Relaxed structures from a DFT study of the etch step (*NH)(*O)2SiF + CH3F(g) → (*O)2SiF2···*NH(CH3) (CH3F adding across the Si-N back bond; NH in place of one of the site's O neighbours) on α-cristobalite SiO2(101) with 4.9 single silanols per nm²

They can include metastable forms and reference structures, such as a clean host or a free molecule. Learned potentials proposed many of the starting structures, and made any amorphous part.

A slab (FH16NO62Si32), relaxed in r2SCAN+rVV10 with the first 40 atoms held:
112
Lattice="12.8567 0 0 -2.0524 12.6918 0 0 0 20" pbc="T T F"
H 7.08 2.814 6
H 3.353 5.987 6
H -0.375 9.16 6
H 8.755 12.333 6
H 1.73 0.184 6.474
H 10.859 3.357 6.474
H 7.132 6.53 6.474
H 3.405 9.703 6.474
O 5.86 1.102 7.332
O 2.133 4.275 7.332
O 11.262 7.448 7.332
O 7.535 10.621 7.332
Si 6.589 2.542 7.355
Si 2.862 5.715 7.355
Si -0.866 8.888 7.355
Si 8.264 12.061 7.355
Si 2.254 0.295 7.843
O 9.267 0.518 7.774
Si 11.383 3.467 7.843
O 5.539 3.691 7.774
Si 7.656 6.64 7.843
O 1.812 6.864 7.774
Si 3.929 9.813 7.843
O 10.941 10.037 7.774
O 0 2.816 7.898
O 9.129 5.989 7.898
O 5.402 9.162 7.898
O 1.675 12.335 7.898
Si 5.232 0.017 8.345
O 2.383 1.84 8.29
Si 1.505 3.19 8.345
O 11.512 5.013 8.29
Si 10.634 6.363 8.345
O 7.785 8.186 8.29
Si 6.907 9.536 8.345
O 4.058 11.358 8.29
O 7.806 2.577 8.414
O 4.078 5.75 8.414
O 0.351 8.923 8.414
O 9.481 12.096 8.414
Si 9.104 1.717 8.856
O 10.407 2.672 8.864
Si 5.378 4.891 8.854
O 6.679 5.849 8.862
Si 1.649 8.064 8.852
O 2.952 9.02 8.865
Si 10.778 11.238 8.85
O -0.774 12.191 8.864
O 5.245 0.639 9.832
O 1.555 3.865 9.808
O 10.673 7.027 9.813
O 6.904 10.169 9.831
O 5.204 4.299 10.348
O 1.447 7.492 10.35
O 10.561 10.67 10.346
O 8.914 1.141 10.36
O 0.196 2.16 11.22
O 9.183 5.399 11.209
Si 4.571 0.395 11.273
Si 0.914 3.608 11.258
Si 9.997 6.795 11.252
O 5.485 8.519 11.303
Si 6.259 9.939 11.291
O 1.714 11.682 11.259
O 3.569 1.617 11.608
O -0.143 4.778 11.602
O 9.002 8.016 11.592
O 5.235 11.147 11.631
Si 9.471 1.402 11.863
Si 5.705 4.511 11.876
Si 1.942 7.676 11.881
Si 11.073 10.863 11.87
O 10.957 0.799 12.068
O 7.184 3.908 12.109
O 3.41 7.048 12.087
O -0.328 10.193 12.052
O 9.62 2.988 12.167
O 5.803 6.077 12.241
O -1.602 12.424 12.25
Si 12.503 1.129 12.347
Si 8.725 4.321 12.335
O 2.062 9.24 12.281
O 5.73 0.402 12.4
O 2.08 3.66 12.379
O 11.158 6.777 12.379
Si 4.945 7.439 12.393
O 7.435 9.977 12.399
Si 1.201 10.602 12.358
Si 3.373 2.758 12.744
Si -0.384 5.908 12.74
O 4.675 3.709 12.837
O 0.892 6.896 12.837
Si 8.756 9.117 12.756
O 10.021 10.124 12.849
Si 5.036 12.294 12.754
N 8.422 0.621 12.952
O -0.147 1.809 13.816
O 8.951 4.976 13.811
O 1.37 11.29 13.828
H 8.738 0.67 13.914
O 5.06 8.041 13.89
H 9.863 4.959 14.135
H 0.756 1.778 14.162
O 2.993 2.052 14.164
O -0.752 5.188 14.155
H 5.94 8.225 14.237
O 8.431 8.384 14.169
F 4.782 11.608 14.163
H -0.362 4.324 14.325
H 8.767 7.492 14.304
H 3.418 1.212 14.364
H 1.986 10.867 14.432

A slab (FH16NO62Si32), relaxed in r2SCAN+rVV10 with the first 40 atoms held:
112
Lattice="12.8567 0 0 -2.0524 12.6918 0 0 0 25" pbc="T T F"
H 7.08 2.814 6
H 3.353 5.987 6
H -0.375 9.16 6
H 8.755 12.333 6
H 1.73 0.184 6.474
H 10.859 3.357 6.474
H 7.132 6.53 6.474
H 3.405 9.703 6.474
O 5.86 1.102 7.332
O 2.133 4.275 7.332
O 11.262 7.448 7.332
O 7.535 10.621 7.332
Si 6.589 2.542 7.355
Si 2.862 5.715 7.355
Si -0.866 8.888 7.355
Si 8.264 12.061 7.355
Si 2.254 0.295 7.843
O 9.267 0.518 7.774
Si 11.383 3.467 7.843
O 5.539 3.691 7.774
Si 7.656 6.64 7.843
O 1.812 6.864 7.774
Si 3.929 9.813 7.843
O 10.941 10.037 7.774
O 0 2.816 7.898
O 9.129 5.989 7.898
O 5.402 9.162 7.898
O 1.675 12.335 7.898
Si 5.232 0.017 8.345
O 2.383 1.84 8.29
Si 1.505 3.19 8.345
O 11.512 5.013 8.29
Si 10.634 6.363 8.345
O 7.785 8.186 8.29
Si 6.907 9.536 8.345
O 4.058 11.358 8.29
O 7.806 2.577 8.414
O 4.078 5.75 8.414
O 0.351 8.923 8.414
O 9.481 12.096 8.414
Si 9.104 1.717 8.855
O 10.408 2.672 8.864
Si 5.378 4.891 8.854
O 6.679 5.848 8.862
Si 1.649 8.064 8.853
O 2.952 9.02 8.865
Si 10.778 11.238 8.85
O -0.774 12.191 8.864
O 5.247 0.639 9.832
O 1.555 3.864 9.808
O 10.673 7.026 9.813
O 6.904 10.169 9.831
O 5.203 4.299 10.348
O 10.559 10.671 10.346
O 8.914 1.142 10.36
O 1.447 7.495 10.352
O 0.198 2.157 11.22
O 9.184 5.397 11.208
Si 4.571 0.394 11.272
Si 0.915 3.606 11.258
Si 9.998 6.793 11.252
O 5.485 8.518 11.301
Si 6.259 9.938 11.291
O 1.712 11.681 11.256
O 3.571 1.617 11.605
O -0.142 4.776 11.603
O 9.002 8.013 11.594
O 5.236 11.146 11.632
Si 9.471 1.402 11.862
Si 5.704 4.51 11.876
Si 1.941 7.678 11.883
Si 11.072 10.862 11.869
O -0.329 10.191 12.049
O 10.957 0.8 12.068
O 7.183 3.907 12.108
O 3.409 7.051 12.088
O 9.619 2.988 12.168
O 5.8 6.076 12.241
Si 12.503 1.128 12.347
Si 8.724 4.321 12.334
O 2.058 9.241 12.288
O -1.603 12.422 12.25
O 5.729 0.398 12.4
O 2.081 3.658 12.38
O 11.158 6.774 12.38
Si 4.945 7.439 12.394
O 7.436 9.976 12.399
Si 1.198 10.604 12.357
Si 3.374 2.754 12.744
Si -0.384 5.905 12.741
O 4.674 3.707 12.837
O 0.892 6.894 12.837
Si 8.756 9.115 12.757
O 10.021 10.121 12.849
Si 5.036 12.292 12.755
N 8.422 0.621 12.951
O -0.147 1.807 13.817
O 8.948 4.977 13.81
O 1.365 11.302 13.822
H 8.733 0.676 13.914
O 5.063 8.042 13.89
H 9.86 4.96 14.134
H 0.758 1.78 14.159
O 2.992 2.043 14.161
O -0.75 5.186 14.157
H 5.944 8.229 14.234
O 8.429 8.383 14.17
F 4.788 11.607 14.165
H 3.402 1.192 14.349
H -0.359 4.323 14.328
H 8.759 7.488 14.302
H 1.952 10.865 14.443

A slab (CF2H19NO62Si32), relaxed in r2SCAN+rVV10 with the first 40 atoms held:
117
Lattice="12.8567 0 0 -2.0524 12.6918 0 0 0 25" pbc="T T F"
H 7.08 2.814 6
H 3.353 5.987 6
H -0.375 9.16 6
H 8.755 12.333 6
H 1.73 0.184 6.474
H 10.859 3.357 6.474
H 7.132 6.53 6.474
H 3.405 9.703 6.474
O 5.86 1.102 7.332
O 2.133 4.275 7.332
O 11.262 7.448 7.332
O 7.535 10.621 7.332
Si 6.589 2.542 7.355
Si 2.862 5.715 7.355
Si -0.866 8.888 7.355
Si 8.264 12.061 7.355
Si 2.254 0.295 7.843
O 9.267 0.518 7.774
Si 11.383 3.467 7.843
O 5.539 3.691 7.774
Si 7.656 6.64 7.843
O 1.812 6.864 7.774
Si 3.929 9.813 7.843
O 10.941 10.037 7.774
O 0 2.816 7.898
O 9.129 5.989 7.898
O 5.402 9.162 7.898
O 1.675 12.335 7.898
Si 5.232 0.017 8.345
O 2.383 1.84 8.29
Si 1.505 3.19 8.345
O 11.512 5.013 8.29
Si 10.634 6.363 8.345
O 7.785 8.186 8.29
Si 6.907 9.536 8.345
O 4.058 11.358 8.29
O 7.806 2.577 8.414
O 4.078 5.75 8.414
O 0.351 8.923 8.414
O 9.481 12.096 8.414
Si 9.104 1.717 8.854
O 10.407 2.673 8.865
Si 5.378 4.891 8.852
O 6.679 5.849 8.862
Si 1.649 8.063 8.852
O 2.952 9.02 8.864
Si 10.779 11.238 8.85
O -0.774 12.193 8.864
O 5.224 0.648 9.832
O 1.551 3.877 9.799
O 10.667 7.021 9.816
O 6.911 10.171 9.829
O 5.213 4.296 10.347
O 1.452 7.48 10.345
O 10.573 10.667 10.346
O 8.919 1.138 10.359
O 0.191 2.173 11.213
Si 0.905 3.624 11.247
O 9.173 5.413 11.234
Si 4.574 0.414 11.289
Si 9.996 6.805 11.26
O 5.49 8.52 11.295
Si 6.26 9.941 11.285
O 1.745 11.688 11.301
O -0.155 4.792 11.588
O 9.007 8.032 11.597
O 5.228 11.144 11.615
O 3.576 1.632 11.651
Si 9.485 1.398 11.858
Si 5.712 4.518 11.873
Si 1.951 7.676 11.875
Si 11.089 10.871 11.868
O 10.97 0.805 12.08
O 9.621 2.987 12.149
O 7.183 3.9 12.129
O 3.418 7.042 12.084
O -0.317 10.2 12.067
O 5.82 6.084 12.227
O -1.587 12.435 12.23
Si 12.521 1.137 12.345
Si 8.727 4.316 12.343
O 2.077 9.24 12.252
O 5.769 0.437 12.385
O 2.074 3.685 12.359
O 11.156 6.787 12.389
Si 4.952 7.44 12.386
O 7.432 9.99 12.398
Si 1.213 10.598 12.387
Si -0.382 5.916 12.736
Si 5.049 12.292 12.738
Si 3.362 2.795 12.764
O 4.678 3.735 12.844
O 0.899 6.897 12.832
Si 8.76 9.14 12.755
O 10.024 10.146 12.847
N 8.451 0.598 12.954
O -0.117 1.81 13.814
O 8.956 4.931 13.837
H 8.862 0.502 13.875
O 5.075 8.035 13.885
O 1.321 11.217 13.881
H 9.875 4.938 14.14
O -0.745 5.187 14.149
F 4.785 11.594 14.141
H 0.787 1.769 14.162
O 2.957 2.175 14.206
H 5.956 8.237 14.219
O 8.429 8.419 14.174
H -0.333 4.334 14.323
H 8.82 7.558 14.347
H 2.169 11.185 14.333
H 6.565 2.173 14.438
H 3.606 1.624 14.668
F 5.156 1.092 15.427
C 6.114 2.126 15.429
H 5.602 3.059 15.658
H 6.853 1.887 16.191

A slab (CF2H19NO62Si32), relaxed in r2SCAN+rVV10 with the first 40 atoms held:
117
Lattice="12.8567 0 0 -2.0524 12.6918 0 0 0 25" pbc="T T F"
H 7.08 2.814 6
H 3.353 5.987 6
H -0.375 9.16 6
H 8.755 12.333 6
H 1.73 0.184 6.474
H 10.859 3.357 6.474
H 7.132 6.53 6.474
H 3.405 9.703 6.474
O 5.86 1.102 7.332
O 2.133 4.275 7.332
O 11.262 7.448 7.332
O 7.535 10.621 7.332
Si 6.589 2.542 7.355
Si 2.862 5.715 7.355
Si -0.866 8.888 7.355
Si 8.264 12.061 7.355
Si 2.254 0.295 7.843
O 9.267 0.518 7.774
Si 11.383 3.467 7.843
O 5.539 3.691 7.774
Si 7.656 6.64 7.843
O 1.812 6.864 7.774
Si 3.929 9.813 7.843
O 10.941 10.037 7.774
O 0 2.816 7.898
O 9.129 5.989 7.898
O 5.402 9.162 7.898
O 1.675 12.335 7.898
Si 5.232 0.017 8.345
O 2.383 1.84 8.29
Si 1.505 3.19 8.345
O 11.512 5.013 8.29
Si 10.634 6.363 8.345
O 7.785 8.186 8.29
Si 6.907 9.536 8.345
O 4.058 11.358 8.29
O 7.806 2.577 8.414
O 4.078 5.75 8.414
O 0.351 8.923 8.414
O 9.481 12.096 8.414
Si 5.379 4.892 8.85
Si 9.104 1.716 8.856
O 10.406 2.674 8.863
O 6.678 5.85 8.863
Si 1.649 8.065 8.852
O 2.953 9.02 8.865
Si 10.778 11.238 8.852
O -0.775 12.192 8.863
O 5.241 0.639 9.833
O 1.551 3.856 9.813
O 10.668 7.025 9.814
O 6.903 10.166 9.833
O 5.208 4.296 10.342
O 1.446 7.489 10.348
O 8.916 1.137 10.355
O 10.568 10.675 10.351
O 0.143 2.176 11.218
O 9.159 5.416 11.22
O 1.665 11.69 11.225
Si 4.533 0.398 11.259
Si 0.89 3.61 11.257
Si 9.984 6.808 11.252
O 5.44 8.567 11.32
Si 6.249 9.969 11.293
O 3.545 1.637 11.578
O -0.15 4.8 11.587
O 8.995 8.034 11.586
O 5.268 11.214 11.616
Si 9.431 1.413 11.869
Si 5.687 4.532 11.87
Si 1.927 7.692 11.882
Si 11.056 10.882 11.882
O 10.912 0.795 12.071
O 7.161 3.932 12.145
O 3.391 7.063 12.111
O -0.35 10.216 12.101
O 9.597 3.001 12.171
O 5.786 6.103 12.214
Si 12.455 1.142 12.346
Si 8.708 4.336 12.342
O 2.048 9.262 12.254
O -1.633 12.446 12.252
O 5.652 0.375 12.42
O 2.045 3.646 12.392
O 11.14 6.784 12.384
Si 4.928 7.463 12.399
O 7.418 9.981 12.408
Si 1.186 10.623 12.355
Si 3.357 2.761 12.73
Si -0.396 5.919 12.735
O 4.64 3.742 12.822
O 0.87 6.918 12.836
Si 8.743 9.128 12.758
Si 4.997 12.325 12.759
O 9.998 10.142 12.854
N 8.333 0.708 12.955
O -0.196 1.833 13.812
O 8.944 4.979 13.826
O 1.38 11.307 13.823
H 8.305 1.166 13.861
O 5.065 8.032 13.907
H 9.863 4.974 14.133
O -0.76 5.18 14.143
F 4.727 11.59 14.141
H 0.698 1.773 14.175
O 3.032 2.045 14.159
H 5.945 8.267 14.224
O 8.421 8.383 14.166
H 3.434 1.183 14.314
H -0.397 4.298 14.282
H 8.769 7.495 14.296
H 2.185 11.077 14.298
F 6.68 2.012 15.048
H 6.898 4.023 15.177
H 5.253 3.379 15.483
C 6.319 3.228 15.645
H 6.547 3.16 16.708

A slab (CF2H19NO62Si32), relaxed in r2SCAN+rVV10 with the first 40 atoms held:
117
Lattice="12.8567 0 0 -2.0524 12.6918 0 0 0 25" pbc="T T F"
H 7.08 2.814 6
H 3.353 5.987 6
H -0.375 9.16 6
H 8.755 12.333 6
H 1.73 0.184 6.474
H 10.859 3.357 6.474
H 7.132 6.53 6.474
H 3.405 9.703 6.474
O 5.86 1.102 7.332
O 2.133 4.275 7.332
O 11.262 7.448 7.332
O 7.535 10.621 7.332
Si 6.589 2.542 7.355
Si 2.862 5.715 7.355
Si -0.866 8.888 7.355
Si 8.264 12.061 7.355
Si 2.254 0.295 7.843
O 9.267 0.518 7.774
Si 11.383 3.467 7.843
O 5.539 3.691 7.774
Si 7.656 6.64 7.843
O 1.812 6.864 7.774
Si 3.929 9.813 7.843
O 10.941 10.037 7.774
O 0 2.816 7.898
O 9.129 5.989 7.898
O 5.402 9.162 7.898
O 1.675 12.335 7.898
Si 5.232 0.017 8.345
O 2.383 1.84 8.29
Si 1.505 3.19 8.345
O 11.512 5.013 8.29
Si 10.634 6.363 8.345
O 7.785 8.186 8.29
Si 6.907 9.536 8.345
O 4.058 11.358 8.29
O 7.806 2.577 8.414
O 4.078 5.75 8.414
O 0.351 8.923 8.414
O 9.481 12.096 8.414
Si 9.103 1.715 8.855
O 10.406 2.673 8.864
Si 5.377 4.892 8.851
O 6.678 5.849 8.865
Si 1.649 8.066 8.852
O 2.954 9.019 8.864
Si 10.779 11.24 8.85
O -0.773 12.193 8.862
O 5.257 0.64 9.833
O 1.559 3.86 9.81
O 10.642 7.011 9.823
O 6.926 10.156 9.834
O 5.183 4.307 10.344
O 8.911 1.123 10.35
O 1.441 7.511 10.356
O 10.577 10.68 10.35
O 0.135 2.182 11.196
O 1.707 11.651 11.198
Si 4.55 0.373 11.253
Si 0.895 3.608 11.251
O 9.162 5.423 11.285
Si 9.989 6.814 11.285
O 5.444 8.55 11.31
Si 6.274 9.944 11.288
O 3.544 1.592 11.581
O -0.134 4.801 11.59
O 9.012 8.049 11.628
O 5.278 11.185 11.593
Si 9.436 1.395 11.862
Si 5.677 4.501 11.874
Si 1.932 7.69 11.889
Si 11.072 10.9 11.875
O 10.921 0.779 12.053
O 7.15 3.886 12.097
O 3.402 7.061 12.086
O -0.335 10.224 12.092
O 9.59 2.981 12.158
O -1.604 12.467 12.236
Si 12.458 1.148 12.328
O 5.774 6.067 12.261
O 2.061 9.255 12.302
Si 1.199 10.622 12.349
O 5.666 0.341 12.422
O 2.052 3.617 12.383
Si 8.687 4.307 12.36
O 11.171 6.787 12.386
Si 4.942 7.44 12.386
O 7.417 9.952 12.421
Si 3.353 2.72 12.73
Si -0.379 5.911 12.749
Si 5.014 12.29 12.74
O 4.641 3.694 12.825
O 0.893 6.908 12.847
Si 8.777 9.152 12.801
O 10.015 10.187 12.856
N 8.351 0.666 12.952
O -0.209 1.849 13.792
O 1.367 11.356 13.801
H 8.341 1.094 13.874
O 8.814 4.866 13.878
O 5.221 7.976 13.897
H 4.973 8.876 14.124
F 4.736 11.491 14.098
H 3.297 1.065 14.229
H 0.68 1.796 14.168
O 3.03 1.989 14.152
H -0.451 4.243 14.237
H 9.693 5.107 14.196
O -0.711 5.168 14.156
H 2.212 11.241 14.245
O 8.647 8.482 14.263
H 7.836 8 14.45
H 6.893 3.654 15.088
F 6.796 1.633 15.254
H 5.283 2.961 15.472
C 6.353 2.902 15.662
H 6.567 3.004 16.725

A slab (CF2H19NO62Si32), relaxed in r2SCAN+rVV10 with the first 40 atoms held:
117
Lattice="12.8567 0 0 -2.0524 12.6918 0 0 0 25" pbc="T T F"
H 7.08 2.814 6
H 3.353 5.987 6
H -0.375 9.16 6
H 8.755 12.333 6
H 1.73 0.184 6.474
H 10.859 3.357 6.474
H 7.132 6.53 6.474
H 3.405 9.703 6.474
O 5.86 1.102 7.332
O 2.133 4.275 7.332
O 11.262 7.448 7.332
O 7.535 10.621 7.332
Si 6.589 2.542 7.355
Si 2.862 5.715 7.355
Si -0.866 8.888 7.355
Si 8.264 12.061 7.355
Si 2.254 0.295 7.843
O 9.267 0.518 7.774
Si 11.383 3.467 7.843
O 5.539 3.691 7.774
Si 7.656 6.64 7.843
O 1.812 6.864 7.774
Si 3.929 9.813 7.843
O 10.941 10.037 7.774
O 0 2.816 7.898
O 9.129 5.989 7.898
O 5.402 9.162 7.898
O 1.675 12.335 7.898
Si 5.232 0.017 8.345
O 2.383 1.84 8.29
Si 1.505 3.19 8.345
O 11.512 5.013 8.29
Si 10.634 6.363 8.345
O 7.785 8.186 8.29
Si 6.907 9.536 8.345
O 4.058 11.358 8.29
O 7.806 2.577 8.414
O 4.078 5.75 8.414
O 0.351 8.923 8.414
O 9.481 12.096 8.414
Si 10.779 11.239 8.85
Si 9.104 1.715 8.856
O 10.406 2.673 8.863
Si 5.377 4.892 8.85
O 6.678 5.849 8.864
Si 1.649 8.066 8.852
O 2.954 9.019 8.864
O -0.774 12.193 8.862
O 5.255 0.64 9.833
O 1.557 3.86 9.81
O 10.643 7.013 9.822
O 6.927 10.157 9.833
O 5.186 4.307 10.344
O 10.575 10.675 10.347
O 8.914 1.124 10.352
O 1.44 7.508 10.354
O 0.142 2.177 11.201
O 1.708 11.652 11.203
Si 4.552 0.373 11.256
Si 0.897 3.606 11.254
O 9.174 5.417 11.285
Si 9.994 6.812 11.284
O 5.449 8.551 11.313
Si 6.279 9.944 11.289
O 3.548 1.593 11.588
O -0.134 4.797 11.596
O 9.011 8.042 11.631
O 5.283 11.185 11.597
Si 9.442 1.392 11.865
Si 5.684 4.502 11.872
Si 1.938 7.685 11.884
Si 11.077 10.892 11.871
O 10.926 0.775 12.053
O 7.157 3.885 12.093
O 3.408 7.054 12.074
O -0.33 10.213 12.08
O 9.597 2.977 12.165
O -1.598 12.458 12.231
Si 12.465 1.139 12.329
O 5.784 6.067 12.259
O 2.069 9.25 12.298
Si 1.202 10.614 12.348
O 5.67 0.341 12.422
O 2.057 3.621 12.384
Si 8.694 4.304 12.36
O 11.178 6.791 12.383
Si 4.945 7.438 12.383
O 7.424 9.951 12.421
Si 3.358 2.726 12.732
Si -0.375 5.912 12.75
Si 5.017 12.29 12.743
O 4.648 3.698 12.824
O 0.902 6.904 12.846
Si 8.781 9.148 12.802
O 10.022 10.178 12.855
N 8.355 0.665 12.955
O -0.199 1.832 13.796
O 1.364 11.338 13.804
H 8.335 1.105 13.871
O 8.818 4.867 13.877
O 5.214 7.97 13.897
H 4.971 8.872 14.123
F 4.742 11.49 14.101
H 0.691 1.779 14.167
O 3.03 2.007 14.159
H 9.697 5.11 14.194
O -0.713 5.178 14.16
H 3.35 1.105 14.27
H -0.435 4.261 14.258
O 8.653 8.48 14.265
H 2.191 11.187 14.271
H 7.853 7.98 14.448
F 6.692 1.674 15.175
H 6.965 3.686 15.17
H 5.287 3.109 15.437
C 6.339 2.944 15.663
H 6.512 2.947 16.739

A slab (CF2H19NO62Si32), relaxed in r2SCAN+rVV10 with the first 40 atoms held:
117
Lattice="12.8567 0 0 -2.0524 12.6918 0 0 0 25" pbc="T T F"
H 7.08 2.814 6
H 3.353 5.987 6
H -0.375 9.16 6
H 8.755 12.333 6
H 1.73 0.184 6.474
H 10.859 3.357 6.474
H 7.132 6.53 6.474
H 3.405 9.703 6.474
O 5.86 1.102 7.332
O 2.133 4.275 7.332
O 11.262 7.448 7.332
O 7.535 10.621 7.332
Si 6.589 2.542 7.355
Si 2.862 5.715 7.355
Si -0.866 8.888 7.355
Si 8.264 12.061 7.355
Si 2.254 0.295 7.843
O 9.267 0.518 7.774
Si 11.383 3.467 7.843
O 5.539 3.691 7.774
Si 7.656 6.64 7.843
O 1.812 6.864 7.774
Si 3.929 9.813 7.843
O 10.941 10.037 7.774
O 0 2.816 7.898
O 9.129 5.989 7.898
O 5.402 9.162 7.898
O 1.675 12.335 7.898
Si 5.232 0.017 8.345
O 2.383 1.84 8.29
Si 1.505 3.19 8.345
O 11.512 5.013 8.29
Si 10.634 6.363 8.345
O 7.785 8.186 8.29
Si 6.907 9.536 8.345
O 4.058 11.358 8.29
O 7.806 2.577 8.414
O 4.078 5.75 8.414
O 0.351 8.923 8.414
O 9.481 12.096 8.414
Si 9.096 1.719 8.849
Si 5.376 4.898 8.845
O 10.409 2.663 8.869
O 6.683 5.846 8.863
Si 1.644 8.061 8.851
O 2.951 9.014 8.865
Si 10.774 11.237 8.857
O -0.774 12.186 8.865
O 1.561 3.808 9.83
O 10.744 7.033 9.802
O 7 10.145 9.835
O 5.277 0.616 9.852
O 5.168 4.356 10.35
O 1.41 7.448 10.325
O 8.831 1.181 10.36
O 10.513 10.704 10.361
O 9.249 5.385 11.147
Si 10.089 6.765 11.236
Si 4.688 0.401 11.346
O 0.149 2.112 11.259
Si 0.934 3.53 11.284
O 5.451 8.645 11.312
Si 6.393 9.963 11.312
O 1.846 11.681 11.361
O -0.122 4.703 11.618
O 9.079 7.962 11.581
O 3.694 1.631 11.678
O 5.644 11.333 11.673
Si 9.415 1.435 11.834
Si 1.933 7.625 11.846
Si 5.697 4.603 11.856
O -0.299 10.259 11.92
Si 11.076 10.856 11.874
O 10.855 0.731 11.985
O 7.18 3.975 12.01
O 3.436 7.049 11.967
O 9.575 3.001 12.186
O 5.841 6.171 12.239
Si 8.719 4.37 12.284
O 1.981 9.17 12.265
Si 12.393 1.101 12.368
O 2.09 3.544 12.409
O 11.225 6.712 12.38
Si 4.933 7.508 12.353
Si 1.214 10.584 12.38
O -1.718 12.399 12.354
O 5.878 0.441 12.461
O 7.534 9.851 12.454
Si 3.463 2.773 12.81
O 4.692 3.828 12.849
Si -0.328 5.829 12.763
O 0.972 6.777 12.835
Si 8.865 9.012 12.786
O 10.122 10.015 12.879
Si 4.898 11.999 12.95
N 8.414 0.718 13.139
F 3.789 10.774 13.172
H 9.095 0.125 13.617
H 7.167 2.319 13.754
O 8.997 4.984 13.767
O 12.512 1.738 13.855
H 8.751 5.903 13.946
O 5.094 8.066 13.872
O 1.138 11.157 13.898
H -0.385 2.694 13.984
H 4.656 8.908 14.047
C 7.963 1.713 14.175
O -0.595 5.077 14.183
O 8.653 8.167 14.167
O 3.377 2.148 14.297
H 1.986 11.215 14.344
H 2.705 1.482 14.463
H 8.784 2.35 14.496
H 11.349 5.12 14.49
F 5.39 11.691 14.471
H 7.8 8.296 14.596
H 7.579 1.169 15.033

A slab (CF2H19NO62Si32), relaxed in r2SCAN+rVV10 with the first 40 atoms held:
117
Lattice="12.8567 0 0 -2.0524 12.6918 0 0 0 25" pbc="T T F"
H 7.08 2.814 6
H 3.353 5.987 6
H -0.375 9.16 6
H 8.755 12.333 6
H 1.73 0.184 6.474
H 10.859 3.357 6.474
H 7.132 6.53 6.474
H 3.405 9.703 6.474
O 5.86 1.102 7.332
O 2.133 4.275 7.332
O 11.262 7.448 7.332
O 7.535 10.621 7.332
Si 6.589 2.542 7.355
Si 2.862 5.715 7.355
Si -0.866 8.888 7.355
Si 8.264 12.061 7.355
Si 2.254 0.295 7.843
O 9.267 0.518 7.774
Si 11.383 3.467 7.843
O 5.539 3.691 7.774
Si 7.656 6.64 7.843
O 1.812 6.864 7.774
Si 3.929 9.813 7.843
O 10.941 10.037 7.774
O 0 2.816 7.898
O 9.129 5.989 7.898
O 5.402 9.162 7.898
O 1.675 12.335 7.898
Si 5.232 0.017 8.345
O 2.383 1.84 8.29
Si 1.505 3.19 8.345
O 11.512 5.013 8.29
Si 10.634 6.363 8.345
O 7.785 8.186 8.29
Si 6.907 9.536 8.345
O 4.058 11.358 8.29
O 7.806 2.577 8.414
O 4.078 5.75 8.414
O 0.351 8.923 8.414
O 9.481 12.096 8.414
Si 9.099 1.717 8.848
Si 10.775 11.238 8.849
O 10.408 2.665 8.868
Si 5.375 4.895 8.852
O 6.682 5.845 8.864
Si 1.643 8.061 8.851
O 2.952 9.013 8.865
O -0.773 12.188 8.864
O 5.3 0.624 9.846
O 1.557 3.843 9.815
O 10.695 7.035 9.807
O 6.992 10.135 9.839
O 1.388 7.468 10.33
O 10.523 10.695 10.347
O 8.875 1.138 10.352
O 5.169 4.343 10.356
O 0.153 2.115 11.185
O 9.217 5.405 11.185
Si 4.697 0.378 11.324
Si 0.909 3.548 11.254
Si 10.052 6.79 11.258
O 5.47 8.629 11.348
Si 6.403 9.955 11.326
O 1.879 11.645 11.307
O 3.67 1.585 11.649
O -0.162 4.695 11.613
O 9.063 7.994 11.64
O 5.635 11.325 11.671
Si 9.435 1.43 11.83
Si -1.753 10.875 11.846
Si 5.669 4.574 11.879
O 3.418 7.043 11.937
Si 1.917 7.62 11.851
O -0.276 10.263 11.906
O 10.89 0.771 12.059
O 9.562 3.004 12.12
O 7.155 3.961 12.061
Si 12.448 1.117 12.33
Si 8.696 4.363 12.302
O 5.789 6.137 12.27
O 1.975 9.156 12.311
O -1.638 12.431 12.274
O 2.073 3.564 12.374
O 11.218 6.737 12.372
Si 4.909 7.493 12.367
Si 1.235 10.585 12.357
O 5.856 0.43 12.472
O 7.544 9.882 12.465
Si 3.406 2.731 12.762
O 4.657 3.758 12.848
Si -0.359 5.829 12.754
O 0.953 6.765 12.831
Si 8.892 9.074 12.837
O 10.137 10.098 12.872
Si 4.893 11.991 12.949
N 8.432 0.698 13.126
F 3.801 10.747 13.162
H 9.107 0.08 13.581
O -0.252 1.837 13.788
H 7.23 2.31 13.797
O 8.87 4.963 13.797
O 5.025 8.027 13.894
O 1.203 11.243 13.853
H 9.761 5.181 14.1
H 4.666 8.907 14.057
C 8.034 1.692 14.185
H 0.627 1.782 14.186
O 3.074 2.029 14.195
O -0.737 5.122 14.169
H 3.33 1.106 14.293
H -0.468 4.204 14.283
O 8.808 8.404 14.301
H 2.009 11.072 14.349
H 8.872 2.324 14.471
H 8.076 7.809 14.484
F 5.337 11.731 14.488
H 7.684 1.15 15.057
